Relaxed structures: P-6m2 WN(10-10) on I4/mmm Pt2Si(101)

5 cells of WN(10-10) on 3 of Pt2Si(101), with [1-21-3] along [11-1]; the film is strained by +2.8% and −0.1% in the plane and −0.8% along its normal. The learned potential PET-MAD placed the film on the substrate, for up to three pairs of terminations. DFT then relaxed up to 6 Å on each side of the interface, with the rest of the substrate held and the rest of the film rigid, and the same atoms of each slab alone.

The interface (25 N, 24 Pt, 12 Si and 25 W atoms), relaxed in r2SCAN+rVV10:
86
Lattice="-1.9689 3.5694 0 -9.8447 -3.5694 0 0 0 38.4" pbc="T T F"
Pt -7.878 -1.983 7.448
Pt -5.91 1.586 7.448
Pt -1.972 1.586 7.448
Si -9.846 -3.193 7.927
Si -7.877 0.376 7.927
Si -3.939 0.376 7.927
Pt -9.846 -0.781 8.888
Pt -5.909 -0.781 8.888
Pt -3.94 2.788 8.888
Pt -9.845 -3.152 10.464
Pt -7.876 0.417 10.464
Pt -3.939 0.418 10.464
Si -9.845 -0.802 11.296
Si -5.907 -0.802 11.296
Si -3.938 2.768 11.296
Pt -7.876 -2.017 12.101
Pt -5.907 1.553 12.101
Pt -1.969 1.553 12.101
Pt -9.845 -0.931 13.743
Pt -5.907 -0.931 13.743
Pt -3.938 2.639 13.743
Si -7.871 -2.148 14.554
Si -5.911 1.426 14.563
Si -1.973 1.42 14.555
Pt -9.832 -3.356 15.358
Pt -7.888 0.19 15.357
Pt -3.945 0.209 15.399
Pt -7.869 -2.209 17.01
Pt -5.976 1.359 17.003
Pt -1.927 1.427 16.969
Si -7.878 0.128 17.815
Si -9.832 -3.39 17.861
Si -3.98 0.195 17.879
Pt -3.969 2.59 18.402
Pt -9.84 -1.071 18.667
Pt -5.913 -1.067 18.708
N -6.826 -0.987 20.634
N -9.564 -0.303 20.635
N -0.495 0.335 20.725
N -3.254 1.071 20.678
N -6.009 1.789 20.713
W -2.288 -0.697 21.25
W -5.035 0.065 21.321
W -8.641 -2.104 21.354
W -7.791 0.799 21.35
W -1.518 2.144 21.376
N -5.419 -1.253 23.002
N -8.175 -0.593 22.964
N -10.932 0.004 23.002
N -1.905 0.644 23
N -4.629 1.478 23.009
W -7.211 -2.423 23.722
W -9.956 -1.755 23.717
W -3.66 -0.313 23.795
W -6.444 0.452 23.756
W -2.827 2.495 23.768
N -6.811 -1.029 25.399
N -9.568 -0.315 25.399
N -0.51 0.399 25.399
N -3.267 1.113 25.399
N -6.024 1.827 25.399
W -8.583 -2.099 26.214
W -2.283 -0.672 26.214
W -5.039 0.042 26.214
W -7.796 0.756 26.214
W -1.495 2.184 26.214
N -5.433 -1.38 27.831
N -8.189 -0.666 27.831
N -10.946 0.048 27.831
N -1.889 0.762 27.831
N -4.645 1.476 27.831
W -7.21 -2.458 28.672
W -9.966 -1.744 28.672
W -3.665 -0.316 28.672
W -6.422 0.398 28.672
W -2.878 2.539 28.672
N -6.811 -1.026 30.317
N -9.567 -0.312 30.317
N -0.51 0.402 30.317
N -3.267 1.116 30.317
N -6.023 1.83 30.317
W -8.583 -2.099 31
W -2.283 -0.671 31
W -5.039 0.043 31
W -7.796 0.756 31
W -1.495 2.184 31

The strained slab of P-6m2 WN(10-10) alone (25 N and 25 W atoms), relaxed in r2SCAN+rVV10:
50
Lattice="-1.9689 3.5694 0 -9.8447 -3.5694 0 0 0 24" pbc="T T F"
N -6.823 -0.98 6.805
N -9.579 -0.266 6.805
N -0.522 0.448 6.805
N -3.279 1.162 6.805
N -6.035 1.876 6.805
W -8.596 -2.05 7.503
W -2.295 -0.623 7.503
W -5.052 0.091 7.503
W -7.808 0.805 7.503
W -1.508 2.233 7.503
N -5.445 -1.337 9.153
N -8.201 -0.622 9.153
N -10.958 0.092 9.153
N -1.901 0.806 9.153
N -4.657 1.519 9.153
W -7.217 -2.408 9.906
W -9.974 -1.694 9.905
W -3.673 -0.266 9.905
W -6.429 0.447 9.906
W -2.886 2.589 9.905
N -6.824 -0.982 11.563
N -9.58 -0.268 11.563
N -0.523 0.446 11.563
N -3.279 1.16 11.563
N -6.036 1.873 11.563
W -8.595 -2.053 12.378
W -2.295 -0.625 12.378
W -5.051 0.089 12.378
W -7.808 0.803 12.378
W -1.507 2.23 12.378
N -5.445 -1.333 13.994
N -8.201 -0.619 13.994
N -10.958 0.095 13.994
N -1.901 0.808 13.994
N -4.657 1.522 13.994
W -7.222 -2.411 14.835
W -9.979 -1.698 14.835
W -3.678 -0.27 14.835
W -6.434 0.444 14.835
W -2.89 2.586 14.835
N -6.823 -0.979 16.481
N -9.58 -0.265 16.481
N -0.523 0.449 16.481
N -3.279 1.163 16.481
N -6.036 1.876 16.481
W -8.596 -2.053 17.164
W -2.295 -0.625 17.164
W -5.052 0.089 17.164
W -7.808 0.803 17.164
W -1.508 2.231 17.164
